Relaxed point defects in Ag2In2Se3S (C2)

Each is one defect in a periodic cell, named by the atoms that it adds and removes. Nearby atoms may have rearranged, and its site needn't be the most stable one. Unless it was free, the lattice is the bulk crystal's, which may come from another functional.

Se in place of one Ag atom (Ag11In12S6Se19, charge +1), relaxed in r2SCAN:
48
Lattice="-3.7974 9.1833 -5.4062 3.7974 9.1833 5.4062 5.5617 0 -10.7365" pbc="T T T"
Se 2.991 7.555 -12.059
Se 2.964 13.696 -12.084
Se 1.534 9.737 -11.8
Se 5.553 16.782 -10.723
Ag 3.75 12.337 -9.92
Ag 3.53 6.005 -9.831
Se 1.619 10.767 -9.363
In 6.266 3.119 -8.797
In 6.16 9.085 -8.69
In 6.075 15.21 -8.732
S 4.209 1.734 -8.141
S 4.14 7.724 -8.093
S 4.13 13.869 -7.998
In 2.134 9.028 -7.402
In 2.054 2.984 -7.32
In 2.129 15.243 -7.321
Se 0.171 7.497 -6.739
Se 6.785 10.584 -6.65
Se 0.195 13.611 -6.712
Ag -1.829 9.163 -6.327
Ag 4.75 6.17 -6.218
Ag 4.729 12.18 -6.231
Se 2.769 4.545 -5.386
Se 2.726 10.618 -5.416
Se 2.887 16.697 -5.338
Ag 0.768 6.108 -4.509
Ag 0.781 12.198 -4.487
Ag 7.358 9.146 -4.435
Se -1.274 10.577 -4.096
Se 5.324 7.534 -3.986
Se 5.291 13.587 -3.997
In 3.263 3.015 -3.358
In 3.356 9.119 -3.38
In 3.285 15.148 -3.345
S 1.33 1.596 -2.734
S 1.37 7.755 -2.704
S 1.328 13.79 -2.626
In -0.644 2.977 -2.038
In -0.582 9.163 -2.024
In -0.614 15.241 -2.005
Se 4.01 10.509 -1.263
Ag 2.035 6.139 -0.9
Ag 2.023 12.18 -0.822
Se -0.008 4.59 -0.081
Se 0.021 10.625 0.028
Ag 4.705 9.001 0.907
Se 2.55 7.522 1.353
Se 2.517 13.691 1.364

Se in place of one Ag atom (Ag11In12S6Se19, charge +2, atomic moments summing to 0.7 μB), loosely relaxed in r2SCAN:
48
Lattice="-3.7974 9.1833 -5.4062 3.7974 9.1833 5.4062 5.5617 0 -10.7365" pbc="T T T"
Se 3.002 13.738 -12.105
Se 2.991 7.33 -12.043
Se 0.983 8.621 -11.547
Se 5.55 10.684 -10.713
Se 5.504 16.825 -10.734
Ag 3.585 12.292 -9.934
Ag 3.642 5.996 -9.689
Se 1.545 10.706 -9.431
In 6.075 15.137 -8.881
In 6.156 3.082 -8.734
In 6.227 9.131 -8.726
S 4.196 7.811 -8.081
S 4.215 1.707 -8.03
S 4.149 13.816 -8.029
In 2.126 15.184 -7.584
In 2.206 2.996 -7.364
In 2.212 9.164 -7.4
Se 0.226 7.627 -6.705
Se 6.835 10.607 -6.675
Se 0.232 13.661 -6.705
Ag 4.743 6.148 -6.271
Ag -1.87 9.176 -6.294
Ag 4.77 12.159 -6.225
Se 2.763 4.591 -5.382
Se 2.745 10.681 -5.36
Se 2.817 16.618 -5.346
Ag 0.813 6.176 -4.517
Ag 0.758 12.212 -4.464
Ag 7.369 9.271 -4.384
Se 5.317 7.622 -4.076
Se -1.308 10.614 -4.079
Se 5.346 13.627 -4.025
In 3.305 3.058 -3.37
In 3.323 9.145 -3.339
In 3.452 15.116 -3.144
S 1.378 1.645 -2.697
S 1.308 7.787 -2.664
S 1.37 13.864 -2.669
In -0.61 3.02 -2.034
In -0.618 9.236 -2.016
In -0.596 15.288 -2.036
Se 4.038 10.607 -1.305
Ag 2.029 6.128 -0.935
Ag 1.998 12.219 -0.854
Se 0.04 4.586 -0.047
Ag 4.632 9.181 0.877
Se 2.626 7.555 1.284
Se 2.581 13.702 1.317

Se in place of one In atom (Ag12In11S6Se19, charge +1), relaxed in r2SCAN:
48
Lattice="-3.7974 9.1833 -5.4062 3.7974 9.1833 5.4062 5.5617 0 -10.7365" pbc="T T T"
Se 3.022 7.536 -12.076
Se 2.977 13.643 -12.122
Ag 0.966 9.134 -11.594
Se 5.545 16.754 -10.741
Ag 3.611 6.081 -9.875
Ag 3.583 12.257 -9.898
Se 1.544 10.623 -9.43
Se 6.101 2.927 -8.718
In 6.15 9.145 -8.697
In 6.167 15.235 -8.713
S 4.168 7.761 -8.061
S 4.162 13.878 -8.075
S 4.138 1.58 -8.005
In 2.134 3.023 -7.386
In 2.173 9.122 -7.399
In 2.177 15.244 -7.4
Se 0.218 7.553 -6.713
Se 0.215 13.676 -6.722
Se 6.788 10.628 -6.646
Ag 4.721 12.237 -6.251
Ag 4.771 6.114 -6.246
Ag -1.824 9.155 -6.247
Se 2.795 4.526 -5.375
Se 2.763 10.644 -5.365
Se 2.755 16.772 -5.372
Ag 0.821 6.103 -4.526
Ag 0.837 12.254 -4.516
Ag 7.384 9.171 -4.447
Se -1.227 10.657 -4.078
Se 5.341 7.549 -4.04
Se 5.337 13.672 -4.038
In 3.38 9.115 -3.355
In 3.384 15.254 -3.352
In 3.374 2.994 -3.349
S 1.395 1.625 -2.663
S 1.369 7.764 -2.708
S 1.404 13.869 -2.671
In -0.581 15.248 -2.054
In -0.602 2.976 -2.021
In -0.598 9.13 -1.991
Se 4.024 10.589 -1.306
Ag 2.003 6.149 -0.893
Ag 2.011 12.243 -0.845
Se 0.069 4.522 0.041
Se 0.013 10.677 0.002
Ag 4.584 9.178 0.92
Se 2.531 7.561 1.344
Se 2.577 13.675 1.37

Ag in place of one S atom (Ag13In12S5Se18, charge +1), relaxed in r2SCAN:
48
Lattice="-3.7974 9.1833 -5.4062 3.7974 9.1833 5.4062 5.5617 0 -10.7365" pbc="T T T"
Se 3.041 7.582 -12.166
Se 2.964 13.72 -12.109
Ag 1.066 8.809 -11.126
Se 5.549 4.535 -10.699
Ag 3.599 6.178 -9.907
Ag 3.623 12.316 -9.945
Se 1.585 10.692 -9.4
In 6.017 2.966 -8.661
In 6.149 9.157 -8.741
In 6.162 15.216 -8.749
Ag 4.163 1.024 -8.078
S 4.175 7.793 -8.054
S 4.175 13.884 -8.053
In 2.328 2.967 -7.443
In 2.2 9.157 -7.37
In 2.187 15.215 -7.355
Se 0.266 7.564 -6.687
Se 6.763 10.69 -6.709
Se 0.191 13.687 -6.721
Ag -1.682 9.255 -6.278
Ag 4.751 6.179 -6.2
Ag 4.728 12.317 -6.159
Se 2.8 4.535 -5.408
Se 2.777 10.69 -5.35
Se 2.653 16.755 -5.299
Ag 7.272 8.779 -5.012
Ag 0.848 6.11 -4.491
Ag 0.79 12.251 -4.52
Se -1.285 10.685 -4.063
Se 5.385 13.721 -3.997
Se 5.302 7.58 -3.938
In 3.36 3.031 -3.365
In 3.353 9.196 -3.305
In 3.393 15.233 -3.287
S 1.393 1.648 -2.686
S 1.391 7.782 -2.687
S 1.395 13.861 -2.687
In -0.571 9.195 -2.066
In -0.605 15.23 -2.086
In -0.574 3.03 -2.004
Se 4.071 10.683 -1.308
Ag 1.937 6.112 -0.884
Ag 2.001 12.256 -0.852
Se 0.138 16.751 -0.073
Se 0.013 10.691 -0.023
Ag 4.469 9.253 0.907
Se 2.52 7.562 1.315
Se 2.594 13.687 1.353

Ag in place of one S atom (Ag13In12S5Se18, charge +3), loosely relaxed in r2SCAN:
48
Lattice="-3.7974 9.1833 -5.4062 3.7974 9.1833 5.4062 5.5617 0 -10.7365" pbc="T T T"
Se 3.343 7.253 -11.969
Se 3.08 13.55 -12.03
Ag 1.345 8.454 -11.013
Ag 3.269 3.932 -10.667
Ag 3.641 12.186 -9.679
Se 1.585 10.575 -9.456
Ag 2.966 6.317 -9.347
In 6.183 9.162 -8.756
In 6.227 15.237 -8.686
S 4.203 13.944 -8.007
S 4.161 7.929 -7.937
In 2.105 9.228 -7.286
In 2.153 15.222 -7.342
In 1.32 3.412 -6.917
Se 0.279 13.554 -6.658
Se 0.318 7.443 -6.641
Se 6.965 10.551 -6.64
Ag 4.778 11.997 -6.563
Ag 4.937 6.069 -6.503
Ag -1.684 9.072 -6.532
Se 2.885 4.63 -5.36
Se 2.671 16.919 -5.427
Se 2.753 10.808 -5.328
Ag 7.078 8.466 -4.979
Ag 0.851 6.021 -4.299
Ag 0.605 12.175 -4.308
Se -1.251 10.336 -4.118
Se 5.069 7.322 -4.029
Se 4.934 13.563 -3.896
In 3.47 3.007 -3.397
In 3.379 9.189 -3.414
In 3.162 15.475 -3.356
S 1.505 1.608 -2.778
S 1.41 7.835 -2.7
S 1.338 13.908 -2.638
In -0.425 2.956 -2.107
In -0.548 9.136 -1.896
In -0.605 15.298 -1.843
Se 4.043 10.361 -1.173
Ag 2.238 6.183 -1.087
Ag 2.183 12.19 -0.98
Se 0.169 4.589 -0.08
Se 0.072 10.765 0.013
Se 0.144 16.862 0.078
Ag 4.397 8.984 1.192
Se 2.578 13.609 1.313
Se 2.417 7.376 1.4
In 1.443 3.344 1.767

Ag in place of one S atom (Ag13In12S5Se18, charge -1), loosely relaxed in r2SCAN:
48
Lattice="-3.7974 9.1833 -5.4062 3.7974 9.1833 5.4062 5.5617 0 -10.7365" pbc="T T T"
In 2.191 11.235 -13.033
Se 3.173 7.396 -12.022
Ag 1.238 9.119 -11.527
Se 5.497 10.628 -10.777
Se 5.567 16.844 -10.708
Ag 3.584 12.373 -9.954
Ag 3.783 5.736 -9.881
Ag 4.036 2.72 -9.568
Se 1.587 10.678 -9.358
In 6.085 9.144 -8.723
In 6.163 15.276 -8.704
S 4.127 7.714 -8.122
S 4.181 13.903 -8.035
In 2.225 2.681 -7.643
In 2.206 9.133 -7.364
In 2.193 15.275 -7.405
Se 6.793 10.762 -6.764
Se 6.709 4.557 -6.709
Se 0.156 7.685 -6.693
Se 0.227 13.706 -6.731
Ag 4.583 6.062 -6.247
Ag -1.825 9.379 -6.116
Ag 4.759 12.382 -6.081
Se 2.693 4.346 -5.52
Se 2.8 16.952 -5.494
Se 2.837 10.651 -5.344
Ag 0.847 6.062 -4.657
Ag 7.237 9.127 -4.694
Ag 0.846 12.234 -4.523
Se 5.288 7.537 -4.054
Se -1.195 10.69 -3.913
Se 5.201 13.86 -3.929
In 3.366 3.047 -3.393
In 3.295 15.465 -3.38
In 3.343 9.099 -3.316
S 1.345 14.018 -2.756
S 1.414 1.625 -2.722
S 1.432 7.61 -2.727
In -0.507 3.115 -2.118
In -0.506 9.031 -2.09
In -0.676 15.253 -1.976
Se 3.863 10.645 -1.328
Ag 1.82 12.295 -0.965
Ag 1.98 6.152 -0.751
Se 0.249 4.237 0.072
Ag 4.552 9.234 0.827
Se 2.525 13.707 1.243
Se 2.538 7.62 1.401

Ag in place of one Se atom (Ag13In12S6Se17, charge +1), relaxed in r2SCAN:
48
Lattice="-3.7974 9.1833 -5.4062 3.7974 9.1833 5.4062 5.5617 0 -10.7365" pbc="T T T"
Se 3.052 7.557 -12.11
Se 3.027 13.624 -12.117
Ag 0.973 9.11 -11.613
Se 5.513 10.672 -10.759
Se 5.56 4.485 -10.663
Se 5.508 16.786 -10.724
Ag 3.594 6.13 -9.873
Ag 3.57 12.267 -9.846
Se 1.532 10.611 -9.416
In 6.334 2.852 -8.738
In 6.137 9.13 -8.746
In 6.15 15.236 -8.712
S 4.26 1.61 -8.022
S 4.178 7.742 -8.021
S 4.152 13.887 -8.01
In 2.252 2.992 -7.406
In 2.174 9.099 -7.414
In 2.185 15.278 -7.358
Ag -1.926 8.876 -6.672
Se 6.737 10.604 -6.671
Se 0.255 7.502 -6.643
Ag 4.818 6.081 -6.219
Ag 4.668 12.201 -6.187
Se 2.806 4.53 -5.369
Se 2.678 10.598 -5.322
Se 2.768 16.778 -5.304
Ag 1.064 12.493 -4.644
Ag -1.008 10.543 -4.545
Ag 0.847 6.034 -4.392
Ag 7.324 9.23 -4.417
Se 5.322 7.548 -4.01
Se 5.357 13.668 -4.022
In 3.392 3.01 -3.345
In 3.382 9.108 -3.269
In 3.396 15.219 -3.31
S 1.327 7.815 -2.694
S 1.382 1.702 -2.582
S 1.388 13.869 -2.618
In -0.678 9.253 -2.13
In -0.686 3.028 -1.967
In -0.635 15.253 -2.034
Se 3.926 4.577 -1.325
Se 4.084 10.616 -1.271
Ag 1.826 6.165 -0.867
Ag 1.99 12.167 -0.838
Ag 4.616 9.214 1.004
Se 2.559 7.576 1.331
Se 2.543 13.658 1.357

Ag in place of one Se atom (Ag13In12S6Se17, charge +3), loosely relaxed in r2SCAN:
48
Lattice="-3.7974 9.1833 -5.4062 3.7974 9.1833 5.4062 5.5617 0 -10.7365" pbc="T T T"
Se 2.791 7.577 -12.08
Se 3.159 13.567 -11.984
Ag 0.828 9.35 -11.633
Ag 3.584 6.114 -9.932
Ag 3.613 12.059 -9.717
Se 1.478 10.608 -9.379
In 6.131 15.219 -8.76
In 5.559 3.629 -8.533
In 6.211 9.183 -8.529
S 4.093 1.719 -8.111
S 4.251 7.686 -8.061
S 4.11 13.897 -8.1
In 2.242 9.02 -7.498
In 2.147 15.273 -7.403
In 2.042 2.974 -7.324
Se 0.341 7.385 -6.697
Ag -1.734 8.897 -6.749
Se 6.725 10.647 -6.482
Ag 4.882 5.998 -6.287
Ag 4.766 12.391 -6.24
Se 2.849 4.507 -5.384
Se 2.795 10.594 -5.404
Se 2.779 16.804 -5.385
Ag 0.371 9.501 -4.888
Ag 1.148 12.472 -4.794
Ag 0.781 5.794 -4.443
Ag 7.453 9.075 -4.422
Se 5.35 7.531 -4.077
Se 5.341 13.671 -3.984
In 3.332 15.205 -3.423
In 3.351 3.043 -3.296
In 3.502 9.136 -3.303
S 1.259 7.877 -2.996
S 1.356 13.831 -2.724
S 1.364 1.697 -2.58
In -0.705 2.968 -1.959
In -0.589 15.265 -2.04
Se 3.858 4.665 -1.321
In -0.417 8.516 -1.299
Se 3.969 10.536 -1.197
Ag 1.9 6.48 -0.951
Ag 1.977 12.228 -0.924
Se 0.075 4.656 -0.11
Se 0.101 16.809 -0.037
Se 0.055 10.601 0.078
Ag 4.685 9.172 1.062
Se 2.549 7.613 1.37
Se 2.455 13.565 1.364

Ag in place of one Se atom (Ag13In12S6Se17, charge -1), relaxed in r2SCAN:
48
Lattice="-3.7974 9.1833 -5.4062 3.7974 9.1833 5.4062 5.5617 0 -10.7365" pbc="T T T"
Se 3.121 7.379 -12.084
Se 3.152 13.593 -11.808
Ag 1.083 9.035 -11.684
Ag 3.258 6.259 -9.658
Ag 3.644 12.112 -9.633
Se 1.551 10.535 -9.436
In 6.176 15.213 -8.821
In 6.029 3.366 -8.698
In 6.194 9.13 -8.672
S 4.218 13.902 -7.953
S 4.218 1.63 -7.944
S 4.193 7.75 -7.934
In 2.196 2.924 -7.352
In 2.197 15.237 -7.384
In 2.149 9.099 -7.349
Se 0.17 7.543 -6.708
Se 6.992 10.647 -6.745
Se 0.27 13.578 -6.727
Ag -1.798 9.304 -6.313
Ag 4.864 12.075 -6.316
Ag 4.88 5.994 -6.221
Se 2.778 4.526 -5.371
Se 2.778 10.673 -5.37
Se 2.78 16.796 -5.372
Ag 0.677 5.995 -4.522
Ag 7.358 9.303 -4.429
Ag 0.691 12.075 -4.425
Se 5.388 7.542 -4.034
Se -1.434 10.645 -3.996
Se 5.288 13.579 -4.014
In 3.361 2.924 -3.39
In 3.409 9.099 -3.392
In 3.361 15.238 -3.359
S 1.339 1.633 -2.797
S 1.366 7.749 -2.807
S 1.341 13.902 -2.789
In -0.635 9.129 -2.07
In -0.473 3.369 -2.046
In -0.619 15.211 -1.922
Se 4.006 10.534 -1.306
Ag 2.3 6.26 -1.082
Ag 1.914 12.111 -1.11
Ag -0.002 5.015 -0.003
Se -0.002 10.578 -0.003
Se -0.002 16.861 -0.004
Ag 4.478 9.035 0.942
Se 2.404 13.594 1.063
Se 2.438 7.38 1.342

Ag in place of one Se atom (Ag13In12S6Se17, charge -3), loosely relaxed in r2SCAN:
48
Lattice="-3.7974 9.1833 -5.4062 3.7974 9.1833 5.4062 5.5617 0 -10.7365" pbc="T T T"
Se 3.094 7.453 -12.152
Se 3.038 13.608 -12.036
Ag 1.03 8.999 -11.531
Se 5.461 16.839 -10.766
Se 5.498 10.504 -10.742
Ag 3.74 3.487 -10.643
Ag 3.393 6.146 -9.863
Ag 3.706 12.263 -9.816
Se 1.653 10.57 -9.407
In 5.875 3.371 -8.944
In 6.22 15.223 -8.856
In 6.146 8.965 -8.678
S 4.094 7.605 -7.983
S 4.289 13.87 -7.976
S 4.183 1.522 -7.864
In 2.293 15.252 -7.418
In 2.21 2.891 -7.253
In 2.159 9.057 -7.347
Se 7.092 10.738 -7.026
Se 0.353 13.669 -6.763
Se 0.133 7.578 -6.642
Ag -1.897 9.279 -6.285
Ag 4.901 11.983 -6.312
Ag 4.901 6.102 -6.089
Se 2.802 10.661 -5.375
Se 2.838 4.509 -5.312
Se 2.74 16.749 -5.298
Ag 7.326 9.65 -4.652
Ag 0.776 6.074 -4.458
Ag 0.752 12.199 -4.505
Se -1.41 10.772 -4.081
Se 5.503 7.674 -4.002
Se 5.224 13.561 -3.894
In 3.437 2.897 -3.325
In 3.437 9.12 -3.343
In 3.291 15.232 -3.25
S 1.354 1.74 -2.726
S 1.437 7.797 -2.708
S 1.345 13.811 -2.637
In -0.628 9.189 -2.177
In -0.643 15.216 -2.008
In 0.157 3.962 -1.764
Se 3.981 10.558 -1.235
Ag 1.885 5.881 -0.981
Ag 1.873 12.124 -0.809
Ag 4.487 9.093 1.055
Se 2.519 7.328 1.226
Se 2.55 13.632 1.281

Ag in place of one In atom (Ag13In11S6Se18, charge -2), relaxed in r2SCAN:
48
Lattice="-3.7974 9.1833 -5.4062 3.7974 9.1833 5.4062 5.5617 0 -10.7365" pbc="T T T"
Se 3.007 7.582 -12.088
Se 3.005 13.663 -12.074
Ag 0.937 9.198 -11.643
Se 5.518 10.607 -10.751
Ag 3.621 6.066 -9.932
Ag 3.601 12.295 -9.909
Se 1.556 10.632 -9.416
Ag 6.108 2.953 -8.698
In 6.168 9.108 -8.737
In 6.161 15.296 -8.718
S 4.166 7.737 -8.072
S 4.11 1.584 -8.042
S 4.196 13.896 -8.025
In 2.2 2.911 -7.385
In 2.2 9.123 -7.396
In 2.186 15.243 -7.389
Se 0.231 7.561 -6.727
Se 6.84 10.599 -6.711
Se 0.246 13.666 -6.702
Ag 4.814 6.085 -6.261
Ag -1.776 9.243 -6.224
Ag 4.825 12.238 -6.226
Se 2.77 4.515 -5.379
Se 2.836 10.646 -5.379
Se 2.783 16.753 -5.348
Ag 0.789 6.101 -4.514
Ag 0.815 12.193 -4.472
Ag 7.354 9.169 -4.449
Se -1.211 10.63 -4.069
Se 5.305 7.527 -4.02
Se 5.34 13.665 -3.984
In 3.377 3.011 -3.343
In 3.376 9.121 -3.33
In 3.376 15.215 -3.327
S 1.382 1.652 -2.697
S 1.419 7.725 -2.685
S 1.368 13.899 -2.686
In -0.596 9.139 -2.132
In -0.581 3.087 -1.983
In -0.672 15.216 -1.956
Se 3.946 10.62 -1.288
Ag 1.933 6.077 -0.851
Ag 1.892 12.238 -0.864
Se 0.021 4.528 0
Se 0.021 16.819 -0.006
Ag 4.6 9.172 0.901
Se 2.517 13.683 1.322
Se 2.572 7.536 1.363

Ag in place of one In atom (Ag13In11S6Se18, charge -1, atomic moments summing to 0.8 μB), relaxed in r2SCAN:
48
Lattice="-3.7974 9.1833 -5.4062 3.7974 9.1833 5.4062 5.5617 0 -10.7365" pbc="T T T"
Se 3.006 7.576 -12.095
Se 3.014 13.65 -12.088
Ag 0.936 9.182 -11.624
Se 5.526 10.627 -10.747
Ag 3.635 6.084 -9.938
Ag 3.599 12.296 -9.906
Se 1.559 10.632 -9.415
Ag 6.093 2.977 -8.716
In 6.165 9.118 -8.731
In 6.156 15.279 -8.727
S 4.175 7.727 -8.057
S 4.151 1.557 -8.049
S 4.186 13.891 -8.022
In 2.233 2.918 -7.406
In 2.198 9.12 -7.398
In 2.183 15.244 -7.381
Se 0.226 7.564 -6.702
Se 6.819 10.603 -6.694
Se 0.22 13.676 -6.701
Ag 4.818 6.067 -6.25
Ag -1.776 9.229 -6.211
Ag 4.81 12.241 -6.21
Se 2.789 4.504 -5.386
Se 2.805 10.656 -5.373
Se 2.776 16.758 -5.341
Ag 0.816 6.083 -4.511
Ag 0.805 12.188 -4.484
Ag 7.346 9.152 -4.447
Se -1.243 10.654 -4.061
Se 5.301 7.523 -4.023
Se 5.359 13.685 -3.988
In 3.373 2.999 -3.337
In 3.385 9.134 -3.329
In 3.373 15.223 -3.319
S 1.377 1.643 -2.681
S 1.408 7.747 -2.699
S 1.368 13.886 -2.691
In -0.601 9.144 -2.101
In -0.6 3.067 -1.997
In -0.664 15.225 -1.98
Se 3.982 10.632 -1.294
Ag 1.924 6.091 -0.869
Ag 1.913 12.231 -0.868
Se 0.025 4.529 -0.012
Se 0.011 16.809 -0.013
Ag 4.595 9.175 0.903
Se 2.561 7.545 1.349
Se 2.532 13.682 1.32

In in place of one S atom (Ag12In13S5Se18, charge +1), relaxed in r2SCAN:
48
Lattice="-3.7974 9.1833 -5.4062 3.7974 9.1833 5.4062 5.5617 0 -10.7365" pbc="T T T"
Se 3.041 7.592 -12.178
Ag 1.059 8.854 -11.188
Se 5.582 4.487 -10.706
Se 5.39 10.626 -10.706
Ag 3.613 6.126 -9.967
Ag 3.553 12.447 -10.03
Se 1.563 10.729 -9.454
Se 1.568 4.547 -9.317
In 6.421 2.81 -8.835
In 6.146 15.231 -8.755
In 6.118 9.149 -8.701
In 4.166 1.267 -8.092
S 4.161 7.729 -8.08
S 4.159 13.889 -8.079
In 2.206 9.146 -7.449
In 2.169 15.227 -7.402
In 1.912 2.796 -7.328
Se 6.761 4.547 -6.837
Se 0.171 13.721 -6.759
Se 0.218 7.643 -6.745
Se 6.762 10.722 -6.691
Ag 4.71 6.121 -6.203
Ag -1.751 9.34 -6.193
Ag 4.774 12.455 -6.128
Se 2.743 4.476 -5.455
Se 2.947 10.625 -5.449
Se 2.643 16.784 -5.363
Ag 7.253 8.828 -4.961
Ag 1.18 12.409 -4.689
Ag 0.851 6.13 -4.635
Se -0.798 10.699 -4.139
Se 5.263 7.578 -3.98
In 3.322 3.04 -3.38
In 3.264 9.155 -3.334
In 3.383 15.283 -3.318
S 1.378 1.628 -2.706
S 1.375 7.664 -2.711
S 1.385 13.925 -2.71
In -0.51 9.156 -2.081
In -0.615 15.28 -2.103
In -0.567 3.041 -2.038
Se 3.569 10.692 -1.276
Ag 1.917 6.138 -0.787
Ag 1.602 12.411 -0.73
Se 0.119 16.788 -0.059
Ag 4.519 9.335 0.783
Se 2.543 7.644 1.329
Se 2.586 13.727 1.347

In in place of one S atom (Ag12In13S5Se18, charge +3), loosely relaxed in r2SCAN:
48
Lattice="-3.7974 9.1833 -5.4062 3.7974 9.1833 5.4062 5.5617 0 -10.7365" pbc="T T T"
Se 3.151 7.481 -12.107
Se 3.087 13.668 -12.073
Ag 1.175 8.661 -11.034
Se 5.418 4.672 -10.708
Ag 3.694 12.209 -9.847
Ag 3.375 6.237 -9.688
Se 1.575 10.678 -9.428
In 6.201 9.203 -8.775
In 6.197 15.193 -8.737
S 4.173 7.922 -8.055
S 4.174 13.905 -8.056
In 4.178 0.635 -8.044
In 2.152 15.194 -7.377
In 2.146 9.204 -7.333
In 1.414 3.514 -7.079
Se 0.304 7.459 -6.724
Se 6.771 10.678 -6.68
Se 0.196 13.649 -6.693
Ag -1.65 9.121 -6.628
Ag 4.963 6.228 -6.428
Ag 4.65 12.21 -6.264
Se 2.925 4.668 -5.402
Se 2.601 16.849 -5.392
Se 2.644 10.779 -5.312
Ag 7.183 8.674 -5.06
Ag 0.865 6.063 -4.398
Ag 0.487 12.21 -4.379
Se -1.424 10.424 -4.15
Se 5.201 7.479 -4.01
Se 5.26 13.669 -4.041
In 3.389 3.061 -3.391
In 3.328 9.201 -3.386
In 3.315 15.316 -3.425
S 1.391 1.765 -2.685
S 1.395 7.806 -2.686
S 1.392 13.865 -2.687
In -0.608 3.062 -1.98
In -0.537 9.204 -1.99
In -0.53 15.317 -1.947
Se 4.209 10.427 -1.225
Ag 1.921 6.063 -0.97
Ag 2.295 12.211 -0.995
Se 0.141 10.779 -0.059
Se 0.187 16.85 0.019
Ag 4.436 9.125 1.251
Se 2.591 13.647 1.318
Se 2.483 7.462 1.351
In 1.375 3.516 1.7

In in place of one S atom (Ag12In13S5Se18, charge -1), loosely relaxed in r2SCAN:
48
Lattice="-3.7974 9.1833 -5.4062 3.7974 9.1833 5.4062 5.5617 0 -10.7365" pbc="T T T"
Se 3.24 7.451 -12.077
Se 3.027 13.809 -12.124
Ag 1.129 8.619 -11.182
Se 5.419 10.7 -10.672
Ag 3.488 12.406 -9.914
Ag 3.705 5.99 -9.792
Se 1.499 10.674 -9.513
In 6.147 9.186 -8.696
In 6.169 15.33 -8.743
In 6.04 2.868 -8.609
In 4.175 0.779 -8.087
S 4.159 7.805 -8.08
S 4.164 13.996 -8.075
In 2.29 2.846 -7.563
In 2.176 9.188 -7.451
In 2.155 15.327 -7.412
Se 0.239 13.69 -6.779
Se 0.231 7.639 -6.725
Se 6.839 10.656 -6.627
Ag 4.597 5.969 -6.388
Ag -1.647 9.426 -6.189
Ag 4.871 12.404 -6.247
Se 2.602 4.531 -5.452
Se 2.93 10.697 -5.481
Se 2.559 16.825 -5.312
Ag 7.174 8.578 -4.944
Ag 1.033 12.314 -4.627
Ag 0.754 6.171 -4.488
Se 5.055 7.424 -4.078
Se -1.022 10.802 -4.043
Se 5.294 13.807 -4.03
In 3.316 3.094 -3.449
In 3.324 9.239 -3.346
In 3.344 15.304 -3.329
S 1.382 1.679 -2.703
S 1.372 7.829 -2.712
S 1.383 13.904 -2.712
In -0.571 9.248 -2.068
In -0.581 15.3 -2.099
In -0.558 3.092 -1.968
Se 3.795 10.788 -1.372
Ag 2.019 6.163 -0.956
Ag 1.76 12.325 -0.793
Se 0.193 16.822 -0.109
Se 0.151 4.55 0.024
Ag 4.393 9.427 0.797
Se 2.521 7.629 1.297
Se 2.529 13.699 1.365

In in place of one S atom (Ag12In13S5Se18, charge +2, atomic moments summing to 0.7 μB), relaxed in r2SCAN:
48
Lattice="-3.7974 9.1833 -5.4062 3.7974 9.1833 5.4062 5.5617 0 -10.7365" pbc="T T T"
Se 3.036 7.593 -12.179
Ag 1.052 8.844 -11.2
Se 5.555 4.518 -10.718
Se 5.456 10.652 -10.727
Ag 3.604 6.159 -9.952
Ag 3.568 12.382 -9.992
Se 1.559 10.713 -9.461
In 6.412 2.966 -8.808
In 6.152 15.217 -8.756
In 6.125 9.148 -8.714
In 4.167 1.189 -8.08
S 4.16 7.754 -8.077
S 4.16 13.887 -8.08
In 2.194 9.151 -7.441
In 2.17 15.219 -7.403
In 1.917 2.958 -7.35
Se 6.773 4.563 -6.765
Se 0.171 13.712 -6.751
Se 0.231 7.611 -6.739
Se 6.76 10.713 -6.692
Ag -1.729 9.292 -6.253
Ag 4.721 6.154 -6.207
Ag 4.755 12.391 -6.165
Se 2.772 4.514 -5.44
Se 2.868 10.655 -5.431
Se 2.634 16.794 -5.37
Ag 7.269 8.84 -4.955
Ag 0.839 6.128 -4.61
Ag 1.035 12.347 -4.637
Se -0.948 10.67 -4.136
Se 5.281 7.592 -3.979
Se 5.353 13.746 -3.982
In 3.332 3.031 -3.374
In 3.275 9.161 -3.351
In 3.363 15.29 -3.329
S 1.38 1.632 -2.709
S 1.382 7.682 -2.711
S 1.383 13.911 -2.707
In -0.515 9.155 -2.068
In -0.596 15.291 -2.089
In -0.572 3.03 -2.044
Se 3.713 10.67 -1.282
Ag 1.93 6.132 -0.812
Ag 1.729 12.346 -0.777
Se 0.129 16.798 -0.049
Ag 4.496 9.29 0.833
Se 2.531 7.612 1.322
Se 2.592 13.714 1.335

In in place of one Se atom (Ag12In13S6Se17, charge +1), relaxed in r2SCAN:
48
Lattice="-3.7974 9.1833 -5.4062 3.7974 9.1833 5.4062 5.5617 0 -10.7365" pbc="T T T"
Se 3.108 7.385 -12.071
Ag 1.049 9.026 -11.667
Se 3.148 13.63 -11.741
In 5.539 4.757 -10.732
Se 5.527 10.631 -10.734
Se 5.528 16.87 -10.723
Ag 3.294 6.269 -9.674
Ag 3.596 12.095 -9.542
Se 1.511 10.528 -9.426
In 6.111 15.222 -8.796
In 6.15 9.149 -8.701
In 6.134 3.179 -8.435
S 4.19 1.622 -7.939
S 4.187 7.76 -7.934
S 4.169 13.908 -7.919
In 2.161 2.947 -7.326
In 2.127 9.112 -7.333
In 2.134 15.235 -7.349
Se 0.179 7.526 -6.694
Se 6.953 10.611 -6.71
Se 0.194 13.565 -6.679
Ag -1.816 9.218 -6.365
Ag 4.834 12.066 -6.315
Ag 4.847 6.007 -6.229
Se 2.761 4.545 -5.357
Se 2.761 10.674 -5.352
Se 2.755 16.809 -5.361
Ag 0.671 5.996 -4.489
Ag 7.308 9.245 -4.371
Ag 0.692 12.047 -4.362
Se 5.338 7.522 -4.015
Se -1.441 10.601 -4.022
Se 5.331 13.584 -4.028
In 3.349 2.945 -3.388
In 3.383 9.099 -3.377
In 3.385 15.25 -3.365
S 1.319 1.622 -2.781
S 1.329 7.745 -2.774
S 1.345 13.927 -2.805
In -0.621 3.185 -2.297
In -0.639 9.139 -2.03
In -0.601 15.231 -1.921
Se 3.99 10.538 -1.294
Ag 1.883 12.088 -1.2
Ag 2.233 6.244 -1.04
Ag 4.455 9.03 0.933
Se 2.359 13.629 1.008
Se 2.4 7.39 1.35
